Relaxed structures: I4mm Pb2ZrTiO6(110) [perovskite (100)] on I-4 ZnGa2Te4(100)

2 cells of Pb2ZrTiO6(110) on 1 of ZnGa2Te4(100), with [1-11] along [010]; the film is strained by +4.7% and +1.3% in the plane and −1.8% along its normal. The learned potential PET-MAD placed the film on the substrate, for up to three pairs of terminations. DFT then relaxed up to 6 Å on each side of the interface, with the rest of the substrate held and the rest of the film rigid, and the same atoms of each slab alone.

The strained slab of I4mm Pb2ZrTiO6(110) [perovskite (100)] alone (60 O, 20 Pb, 10 Ti and 10 Zr atoms), relaxed in r2SCAN+rVV10:
100
Lattice="5.9775 0 0 0 11.8225 0 0 0 32" pbc="T T F"
O 0.126 9.489 7.011
O 0.133 0.742 7.09
O 3.74 3.5 7.121
O 3.848 6.676 7.051
Zr 2.395 5.282 7.322
Zr 1.555 11.084 7.344
Ti 5.28 2.45 7.391
O 0.69 3.587 7.356
O 0.851 6.464 7.415
Ti 4.645 8.416 7.377
O 3.23 9.536 7.374
O 3.065 0.565 7.524
Pb 5.433 5.532 8.921
Pb 2.316 2.404 8.988
Pb 4.525 11.421 9.003
O 5.009 8.046 9.138
O 4.943 2.094 9.156
O 2.35 5.011 9.248
O 1.533 10.856 9.274
Pb 1.714 8.358 9.356
O 3.273 0.568 11.001
O 0.675 6.518 10.98
O 3.301 9.479 11.114
Zr 5.03 2.425 11.221
O 0.581 3.654 11.199
Ti 2.108 5.306 11.183
Zr 4.84 8.257 11.215
Ti 1.8 11.277 11.2
O 0.415 0.629 11.301
O 3.399 3.583 11.291
O 3.51 6.526 11.298
O 0.522 9.448 11.292
Pb 1.896 2.614 13.042
Pb 1.896 8.525 13.042
O 1.992 4.985 13.086
O 1.992 10.896 13.086
O 4.984 2.035 13.236
O 4.984 7.946 13.236
Pb 4.884 5.575 13.269
Pb 4.884 11.486 13.269
O 0.359 0.609 15.136
O 3.557 0.606 15.136
Ti 4.954 2.439 15.136
O 0.453 3.575 15.139
O 3.506 3.564 15.136
Zr 1.931 5.299 15.135
O 0.359 6.52 15.136
O 3.557 6.517 15.136
Ti 4.954 8.35 15.136
O 0.453 9.486 15.139
O 3.506 9.476 15.136
Zr 1.931 11.21 15.135
O 4.981 2.03 17.033
Pb 4.885 5.57 16.989
O 4.981 7.941 17.033
Pb 4.885 11.481 16.989
Pb 1.895 2.619 17.216
O 1.995 4.99 17.183
Pb 1.895 8.53 17.216
O 1.995 10.902 17.183
O 0.518 0.609 19.083
O 3.442 0.619 19.086
Zr 4.92 2.343 19.082
O 0.568 3.561 19.083
O 3.347 3.565 19.082
Ti 1.965 5.394 19.083
O 0.518 6.52 19.083
O 3.442 6.53 19.086
Zr 4.92 8.255 19.082
O 0.568 9.473 19.083
O 3.347 9.476 19.082
Ti 1.965 11.306 19.083
Pb 1.871 2.608 20.926
Pb 1.871 8.52 20.926
O 1.931 4.998 20.981
O 1.931 10.909 20.981
O 5.014 1.998 21.117
Pb 5.154 5.552 21.094
O 5.014 7.909 21.117
Pb 5.154 11.463 21.094
O 0.616 3.394 22.925
O 0.616 9.305 22.925
O 0.359 0.464 22.972
O 0.359 6.376 22.972
O 3.572 0.774 23.146
Ti 4.92 2.4 23.056
O 3.619 3.693 23.078
Zr 2.122 5.301 23.059
O 3.572 6.685 23.146
Ti 4.92 8.312 23.056
O 3.619 9.604 23.078
Zr 2.122 11.212 23.059
O 5.303 2.095 24.879
Pb 1.619 2.663 24.894
Pb 5.229 5.703 24.863
O 5.303 8.006 24.879
Pb 1.619 8.575 24.894
Pb 5.229 11.614 24.863
O 1.625 4.912 24.989
O 1.625 10.823 24.989

The interface (16 Ga, 60 O, 20 Pb, 32 Te, 10 Ti, 8 Zn and 10 Zr atoms), relaxed in r2SCAN+rVV10:
156
Lattice="5.9775 0 0 0 11.8225 0 0 0 60.48" pbc="T T F"
Te 4.536 7.309 7.81
Te 1.435 10.416 7.897
Ga 5.94 8.798 9.316
Zn 3.367 6.391 9.832
Ga 2.614 11.374 9.899
Te 1.415 1.615 10.902
Te 4.578 4.334 10.923
Te 1.5 7.566 11.164
Te 4.485 10.184 11.16
Zn 0.006 0.038 12.546
Ga 3.004 2.971 12.542
Ga 0.007 5.898 12.535
Te 4.397 7.489 13.934
Te 1.596 10.245 13.949
Te 4.569 1.577 14.137
Te 1.393 4.334 14.121
Ga 2.989 0 15.53
Zn 2.989 5.911 15.53
Ga 0 8.867 15.53
Te 1.409 1.577 16.922
Te 4.585 4.334 16.938
Te 1.58 7.489 17.126
Te 4.381 10.245 17.11
Zn 0 0 18.518
Ga 2.989 2.956 18.518
Ga 0 5.911 18.518
Te 4.397 7.489 19.911
Te 1.596 10.245 19.927
Te 4.569 1.577 20.114
Te 1.393 4.334 20.099
Ga 2.989 0 21.507
Zn 2.989 5.911 21.507
Ga 0 8.867 21.507
Te 1.409 1.577 22.9
Te 4.585 4.334 22.916
Te 1.58 7.489 23.103
Te 4.381 10.245 23.087
Zn 0 0 24.496
Ga 2.989 2.956 24.496
Ga 0 5.911 24.496
Te 4.397 7.489 25.889
Te 1.596 10.245 25.904
Te 4.569 1.577 26.092
Te 1.393 4.334 26.076
Zn 2.981 5.954 27.485
Ga 0.003 8.858 27.482
Ga 2.99 11.8 27.483
Te 1.513 1.649 28.839
Te 4.473 4.295 28.895
Te 4.388 10.214 29.086
Te 1.565 7.508 29.151
Zn 5.644 0.43 30.13
Ga 0.397 5.415 30.167
Ga 3.047 2.852 30.694
Te 4.49 1.36 32.162
Te 1.558 4.407 32.172
O 2.649 2.941 34.883
O 2.683 8.845 34.912
O 4.949 0.092 35.027
Pb 2.625 0.675 35
Pb 5.053 3.71 35.038
O 4.978 6.019 35.014
Pb 2.675 6.591 35.045
Pb 5.016 9.626 35.033
Ti 5.332 0.42 36.841
O 0.698 1.685 36.812
Zr 2.182 3.325 36.832
O 0.705 4.68 36.756
Ti 5.356 6.328 36.837
O 0.731 7.59 36.822
Zr 2.167 9.248 36.836
O 0.695 10.598 36.756
O 3.904 4.442 36.93
O 3.915 10.341 36.928
O 3.698 1.458 36.967
O 3.74 7.369 36.993
O 5.248 0.023 38.771
Pb 5.134 3.577 38.795
O 5.274 5.926 38.773
Pb 5.115 9.481 38.796
O 2.349 3.02 38.907
O 2.362 8.935 38.907
Pb 2.408 0.642 38.953
Pb 2.408 6.551 38.954
Zr 5.345 0.363 40.803
O 0.94 1.585 40.804
O 3.719 1.581 40.805
Ti 2.322 3.414 40.805
O 3.769 4.54 40.805
O 0.845 4.55 40.807
Zr 5.345 6.275 40.803
O 0.94 7.496 40.804
O 3.719 7.493 40.805
Ti 2.322 9.325 40.805
O 0.845 10.462 40.807
O 3.769 10.451 40.805
Pb 2.391 0.634 42.658
O 2.295 3.005 42.702
Pb 2.391 6.545 42.658
O 2.295 8.917 42.702
O 5.28 0.055 42.852
Pb 5.38 3.595 42.885
O 5.28 5.966 42.852
Pb 5.38 9.506 42.885
Ti 5.311 0.459 44.751
O 0.781 1.585 44.751
O 3.834 1.595 44.754
Zr 2.356 3.319 44.75
O 0.73 4.537 44.752
O 3.928 4.54 44.751
Ti 5.311 6.37 44.751
O 0.781 7.496 44.751
O 3.834 7.506 44.754
Zr 2.356 9.23 44.75
O 0.73 10.448 44.752
O 3.928 10.451 44.751
O 5.284 0.05 46.648
Pb 5.38 3.59 46.605
O 5.284 5.961 46.648
Pb 5.38 9.501 46.605
Pb 2.392 0.639 46.832
O 2.292 3.01 46.799
Pb 2.392 6.55 46.832
O 2.292 8.922 46.799
O 0.872 4.575 48.648
O 0.872 10.487 48.648
Zr 5.338 0.351 48.676
O 0.941 1.579 48.712
O 3.718 1.586 48.7
Ti 2.32 3.437 48.673
O 3.723 4.593 48.667
Zr 5.338 6.262 48.676
O 0.941 7.49 48.712
O 3.718 7.497 48.7
Ti 2.32 9.348 48.673
O 3.723 10.505 48.667
Pb 2.355 0.612 50.548
Pb 2.355 6.524 50.548
O 2.313 3.07 50.638
O 2.313 8.981 50.638
O 5.298 0.129 50.736
O 5.298 6.04 50.736
Pb 5.307 3.444 51.155
Pb 5.307 9.355 51.155
Ti 5.309 0.438 52.497
Ti 5.309 6.349 52.497
O 0.725 1.648 52.626
O 3.894 1.644 52.616
Zr 2.316 3.346 52.57
O 0.725 7.559 52.626
O 3.894 7.556 52.616
Zr 2.316 9.257 52.57
O 0.761 4.62 52.653
O 3.861 4.619 52.657
O 0.761 10.531 52.653
O 3.861 10.53 52.657

The strained slab of I4mm Pb2ZrTiO6(110) [perovskite (100)] alone (60 O, 20 Pb, 10 Ti and 10 Zr atoms), relaxed in r2SCAN+rVV10:
100
Lattice="5.9775 0 0 0 11.8225 0 0 0 32" pbc="T T F"
O 2.693 2.902 7.131
O 2.692 8.813 7.132
O 4.964 0.079 7.236
Pb 2.674 0.657 7.234
O 4.968 5.989 7.236
Pb 2.676 6.567 7.236
Pb 5.04 9.602 7.249
Pb 5.044 3.689 7.25
O 0.694 1.676 9.03
O 0.726 4.674 8.966
O 0.699 7.585 9.032
O 0.723 10.588 8.964
Ti 5.352 0.385 9.055
Zr 2.183 3.299 9.053
O 3.939 4.384 9.144
Ti 5.354 6.296 9.055
Zr 2.179 9.212 9.053
O 3.937 10.295 9.144
O 3.696 1.397 9.199
O 3.701 7.309 9.199
Pb 5.135 3.543 11.026
O 5.268 5.901 10.992
Pb 5.127 9.454 11.026
O 5.264 11.812 10.992
O 2.371 2.993 11.127
O 2.374 8.905 11.126
Pb 2.422 0.608 11.181
Pb 2.421 6.519 11.18
Zr 5.357 0.335 13.026
O 0.952 1.557 13.027
O 3.731 1.553 13.028
Ti 2.334 3.386 13.027
O 0.857 4.522 13.03
O 3.781 4.512 13.027
Zr 5.357 6.247 13.026
O 0.952 7.468 13.027
O 3.731 7.465 13.028
Ti 2.334 9.297 13.027
O 0.857 10.434 13.03
O 3.781 10.423 13.027
Pb 2.403 0.606 14.881
O 2.307 2.977 14.924
Pb 2.403 6.517 14.881
O 2.307 8.889 14.924
O 5.293 0.027 15.075
Pb 5.393 3.567 15.107
O 5.293 5.938 15.075
Pb 5.393 9.478 15.107
Ti 5.323 0.431 16.974
O 0.793 1.556 16.974
O 3.846 1.567 16.977
Zr 2.368 3.291 16.973
O 0.742 4.509 16.975
O 3.94 4.512 16.974
Ti 5.323 6.342 16.974
O 0.793 7.468 16.974
O 3.846 7.478 16.977
Zr 2.368 9.202 16.973
O 0.742 10.42 16.975
O 3.94 10.424 16.974
Pb 5.392 3.562 18.828
Pb 5.392 9.473 18.828
O 5.296 0.022 18.871
O 5.296 5.933 18.871
O 2.304 2.982 19.021
O 2.304 8.894 19.021
Pb 2.404 0.611 19.054
Pb 2.404 6.522 19.054
Zr 5.35 0.323 20.899
O 0.953 1.551 20.935
O 3.73 1.558 20.922
Ti 2.333 3.409 20.896
O 0.884 4.547 20.871
O 3.735 4.566 20.89
Zr 5.35 6.234 20.899
O 0.953 7.462 20.935
O 3.73 7.469 20.922
Ti 2.333 9.32 20.896
O 0.884 10.459 20.871
O 3.735 10.477 20.89
Pb 2.367 0.584 22.771
Pb 2.367 6.496 22.771
O 2.325 3.042 22.861
O 2.325 8.953 22.861
O 5.31 0.101 22.958
O 5.31 6.012 22.958
Pb 5.319 3.416 23.378
Pb 5.319 9.327 23.378
Ti 5.322 0.41 24.719
Ti 5.322 6.321 24.719
O 0.737 1.62 24.849
O 3.906 1.616 24.839
Zr 2.328 3.318 24.793
O 0.737 7.531 24.849
O 3.906 7.528 24.839
Zr 2.328 9.229 24.793
O 0.773 4.592 24.876
O 3.873 4.591 24.879
O 0.773 10.503 24.876
O 3.873 10.502 24.879
